Relaxed structures: Sr2Bi2O7

Biaxial strain was applied to Sr2Bi2O7 in the (010) plane. Positive strain is tensile. Indices refer to the conventional cell of the ordered crystal (Imma). The atoms and the rest of the lattice relaxed, so that the only stress is the imposed one.

Sr2Bi2O7 (Imma), relaxed in r2SCAN+D4:
{"group": "Imma", "cell": {"a": 7.796, "b": 10.784, "c": 7.871}, "sites": [["Bi", "4b", 0, 0, 0.5], ["Bi", "4c", 0.25, 0.25, 0.25], ["O", "4e", 0, 0.25, 0.1471], ["O", "8h", 0, 0.0951, 0.7255], ["O", "16j", 0.2117, 0.1185, 0.4403], ["Sr", "4a", 0, 0, 0], ["Sr", "4d", 0.25, 0.25, 0.75]]}

Sr2Bi2O7 (Imma), -1% biaxial strain in the (010) plane, relaxed in HSE06:
{"group": "Imma", "cell": {"a": 7.696, "b": 10.877, "c": 7.792}, "sites": [["Bi", "4b", 0, 0, 0.5], ["Bi", "4c", 0.25, 0.25, 0.25], ["O", "4e", 0, 0.25, 0.1471], ["O", "8h", 0, 0.0945, 0.7247], ["O", "16j", 0.2099, 0.1189, 0.4383], ["Sr", "4a", 0, 0, 0], ["Sr", "4d", 0.25, 0.25, 0.75]]}

Sr2Bi2O7 (Imma), -1% biaxial strain in the (010) plane, relaxed in PBEsol:
{"group": "Imma", "cell": {"a": 7.731, "b": 10.889, "c": 7.793}, "sites": [["Bi", "4b", 0, 0, 0.5], ["Bi", "4c", 0.25, 0.25, 0.25], ["O", "4e", 0, 0.25, 0.1416], ["O", "8h", 0, 0.0962, 0.7273], ["O", "16j", 0.2135, 0.1187, 0.4427], ["Sr", "4a", 0, 0, 0], ["Sr", "4d", 0.25, 0.25, 0.75]]}

Sr2Bi2O7 (Imma), -1% biaxial strain in the (010) plane, relaxed in r2SCAN:
{"group": "Imma", "cell": {"a": 7.735, "b": 10.909, "c": 7.814}, "sites": [["Bi", "4b", 0, 0, 0.5], ["Bi", "4c", 0.25, 0.25, 0.25], ["O", "4e", 0, 0.25, 0.1441], ["O", "8h", 0, 0.0953, 0.7258], ["O", "16j", 0.2114, 0.1188, 0.4403], ["Sr", "4a", 0, 0, 0], ["Sr", "4d", 0.25, 0.25, 0.75]]}

Sr2Bi2O7 (Imma), -1% biaxial strain in the (010) plane, relaxed in r2SCAN+D4:
{"group": "Imma", "cell": {"a": 7.718, "b": 10.882, "c": 7.792}, "sites": [["Bi", "4b", 0, 0, 0.5], ["Bi", "4c", 0.25, 0.25, 0.25], ["O", "4e", 0, 0.25, 0.1437], ["O", "8h", 0, 0.0955, 0.7261], ["O", "16j", 0.2116, 0.1188, 0.4405], ["Sr", "4a", 0, 0, 0], ["Sr", "4d", 0.25, 0.25, 0.75]]}

Sr2Bi2O7 (Imma), -0.5% biaxial strain in the (010) plane, relaxed in HSE06:
{"group": "Imma", "cell": {"a": 7.735, "b": 10.829, "c": 7.832}, "sites": [["Bi", "4b", 0, 0, 0.5], ["Bi", "4c", 0.25, 0.25, 0.25], ["O", "4e", 0, 0.25, 0.1487], ["O", "8h", 0, 0.0944, 0.7243], ["O", "16j", 0.21, 0.1188, 0.4382], ["Sr", "4a", 0, 0, 0], ["Sr", "4d", 0.25, 0.25, 0.75]]}

Sr2Bi2O7 (Imma), -0.5% biaxial strain in the (010) plane, relaxed in PBEsol:
{"group": "Imma", "cell": {"a": 7.77, "b": 10.839, "c": 7.832}, "sites": [["Bi", "4b", 0, 0, 0.5], ["Bi", "4c", 0.25, 0.25, 0.25], ["O", "4e", 0, 0.25, 0.1434], ["O", "8h", 0, 0.096, 0.727], ["O", "16j", 0.2136, 0.1186, 0.4426], ["Sr", "4a", 0, 0, 0], ["Sr", "4d", 0.25, 0.25, 0.75]]}

Sr2Bi2O7 (Imma), -0.5% biaxial strain in the (010) plane, relaxed in r2SCAN:
{"group": "Imma", "cell": {"a": 7.774, "b": 10.859, "c": 7.853}, "sites": [["Bi", "4b", 0, 0, 0.5], ["Bi", "4c", 0.25, 0.25, 0.25], ["O", "4e", 0, 0.25, 0.1458], ["O", "8h", 0, 0.0951, 0.7256], ["O", "16j", 0.2115, 0.1187, 0.4402], ["Sr", "4a", 0, 0, 0], ["Sr", "4d", 0.25, 0.25, 0.75]]}

Sr2Bi2O7 (Imma), -0.5% biaxial strain in the (010) plane, relaxed in r2SCAN+D4:
{"group": "Imma", "cell": {"a": 7.757, "b": 10.833, "c": 7.832}, "sites": [["Bi", "4b", 0, 0, 0.5], ["Bi", "4c", 0.25, 0.25, 0.25], ["O", "4e", 0, 0.25, 0.1454], ["O", "8h", 0, 0.0953, 0.7258], ["O", "16j", 0.2116, 0.1186, 0.4404], ["Sr", "4a", 0, 0, 0], ["Sr", "4d", 0.25, 0.25, 0.75]]}

Sr2Bi2O7 (Imma), +0.5% biaxial strain in the (010) plane, relaxed in HSE06:
{"group": "Imma", "cell": {"a": 7.813, "b": 10.735, "c": 7.91}, "sites": [["Bi", "4b", 0, 0, 0.5], ["Bi", "4c", 0.25, 0.25, 0.25], ["O", "4e", 0, 0.25, 0.1518], ["O", "8h", 0, 0.0941, 0.7236], ["O", "16j", 0.21, 0.1184, 0.4379], ["Sr", "4a", 0, 0, 0], ["Sr", "4d", 0.25, 0.25, 0.75]]}

Sr2Bi2O7 (Imma), +0.5% biaxial strain in the (010) plane, relaxed in PBEsol:
{"group": "Imma", "cell": {"a": 7.848, "b": 10.74, "c": 7.911}, "sites": [["Bi", "4b", 0, 0, 0.5], ["Bi", "4c", 0.25, 0.25, 0.25], ["O", "4e", 0, 0.25, 0.1467], ["O", "8h", 0, 0.0956, 0.7265], ["O", "16j", 0.2137, 0.1182, 0.4424], ["Sr", "4a", 0, 0, 0], ["Sr", "4d", 0.25, 0.25, 0.75]]}

Sr2Bi2O7 (Imma), +0.5% biaxial strain in the (010) plane, relaxed in r2SCAN:
{"group": "Imma", "cell": {"a": 7.852, "b": 10.763, "c": 7.932}, "sites": [["Bi", "4b", 0, 0, 0.5], ["Bi", "4c", 0.25, 0.25, 0.25], ["O", "4e", 0, 0.25, 0.149], ["O", "8h", 0, 0.0948, 0.7249], ["O", "16j", 0.2116, 0.1183, 0.44], ["Sr", "4a", 0, 0, 0], ["Sr", "4d", 0.25, 0.25, 0.75]]}

Sr2Bi2O7 (Imma), +0.5% biaxial strain in the (010) plane, relaxed in r2SCAN+D4:
{"group": "Imma", "cell": {"a": 7.835, "b": 10.736, "c": 7.911}, "sites": [["Bi", "4b", 0, 0, 0.5], ["Bi", "4c", 0.25, 0.25, 0.25], ["O", "4e", 0, 0.25, 0.1487], ["O", "8h", 0, 0.0949, 0.7252], ["O", "16j", 0.2118, 0.1183, 0.4402], ["Sr", "4a", 0, 0, 0], ["Sr", "4d", 0.25, 0.25, 0.75]]}

Sr2Bi2O7 (Imma), +1% biaxial strain in the (010) plane, relaxed in HSE06:
{"group": "Imma", "cell": {"a": 7.852, "b": 10.689, "c": 7.95}, "sites": [["Bi", "4b", 0, 0, 0.5], ["Bi", "4c", 0.25, 0.25, 0.25], ["O", "4e", 0, 0.25, 0.1532], ["O", "8h", 0, 0.094, 0.7232], ["O", "16j", 0.2101, 0.1182, 0.4377], ["Sr", "4a", 0, 0, 0], ["Sr", "4d", 0.25, 0.25, 0.75]]}

Sr2Bi2O7 (Imma), +1% biaxial strain in the (010) plane, relaxed in PBEsol:
{"group": "Imma", "cell": {"a": 7.887, "b": 10.693, "c": 7.95}, "sites": [["Bi", "4b", 0, 0, 0.5], ["Bi", "4c", 0.25, 0.25, 0.25], ["O", "4e", 0, 0.25, 0.1483], ["O", "8h", 0, 0.0954, 0.7262], ["O", "16j", 0.2137, 0.118, 0.4422], ["Sr", "4a", 0, 0, 0], ["Sr", "4d", 0.25, 0.25, 0.75]]}

Sr2Bi2O7 (Imma), +1% biaxial strain in the (010) plane, relaxed in r2SCAN:
{"group": "Imma", "cell": {"a": 7.892, "b": 10.716, "c": 7.971}, "sites": [["Bi", "4b", 0, 0, 0.5], ["Bi", "4c", 0.25, 0.25, 0.25], ["O", "4e", 0, 0.25, 0.1505], ["O", "8h", 0, 0.0946, 0.7246], ["O", "16j", 0.2116, 0.1182, 0.4398], ["Sr", "4a", 0, 0, 0], ["Sr", "4d", 0.25, 0.25, 0.75]]}

Sr2Bi2O7 (Imma), +1% biaxial strain in the (010) plane, relaxed in r2SCAN+D4:
{"group": "Imma", "cell": {"a": 7.874, "b": 10.688, "c": 7.95}, "sites": [["Bi", "4b", 0, 0, 0.5], ["Bi", "4c", 0.25, 0.25, 0.25], ["O", "4e", 0, 0.25, 0.1502], ["O", "8h", 0, 0.0948, 0.7249], ["O", "16j", 0.2118, 0.1181, 0.44], ["Sr", "4a", 0, 0, 0], ["Sr", "4d", 0.25, 0.25, 0.75]]}

Sr2Bi2O7 (Imma), +1% biaxial strain in the (010) plane, other dimensions held, relaxed in HSE06:
{"group": "Imma", "cell": {"a": 7.852, "b": 10.782, "c": 7.95}, "sites": [["Bi", "4b", 0, 0, 0.5], ["Bi", "4c", 0.25, 0.25, 0.25], ["O", "4e", 0, 0.25, 0.1528], ["O", "8h", 0, 0.0939, 0.7231], ["O", "16j", 0.2097, 0.1184, 0.4374], ["Sr", "4a", 0, 0, 0], ["Sr", "4d", 0.25, 0.25, 0.75]]}

Sr2Bi2O7 (Imma), +1% biaxial strain in the (010) plane, other dimensions held, relaxed in PBEsol:
{"group": "Imma", "cell": {"a": 7.887, "b": 10.79, "c": 7.95}, "sites": [["Bi", "4b", 0, 0, 0.5], ["Bi", "4c", 0.25, 0.25, 0.25], ["O", "4e", 0, 0.25, 0.1477], ["O", "8h", 0, 0.0953, 0.7261], ["O", "16j", 0.2133, 0.1182, 0.4419], ["Sr", "4a", 0, 0, 0], ["Sr", "4d", 0.25, 0.25, 0.75]]}

Sr2Bi2O7 (Imma), +1% biaxial strain in the (010) plane, other dimensions held, relaxed in r2SCAN:
{"group": "Imma", "cell": {"a": 7.892, "b": 10.811, "c": 7.971}, "sites": [["Bi", "4b", 0, 0, 0.5], ["Bi", "4c", 0.25, 0.25, 0.25], ["O", "4e", 0, 0.25, 0.15], ["O", "8h", 0, 0.0945, 0.7245], ["O", "16j", 0.2112, 0.1183, 0.4395], ["Sr", "4a", 0, 0, 0], ["Sr", "4d", 0.25, 0.25, 0.75]]}

Sr2Bi2O7 (Imma), +1% biaxial strain in the (010) plane, other dimensions held, relaxed in r2SCAN+D4:
{"group": "Imma", "cell": {"a": 7.874, "b": 10.784, "c": 7.95}, "sites": [["Bi", "4b", 0, 0, 0.5], ["Bi", "4c", 0.25, 0.25, 0.25], ["O", "4e", 0, 0.25, 0.1497], ["O", "8h", 0, 0.0946, 0.7247], ["O", "16j", 0.2114, 0.1183, 0.4397], ["Sr", "4a", 0, 0, 0], ["Sr", "4d", 0.25, 0.25, 0.75]]}
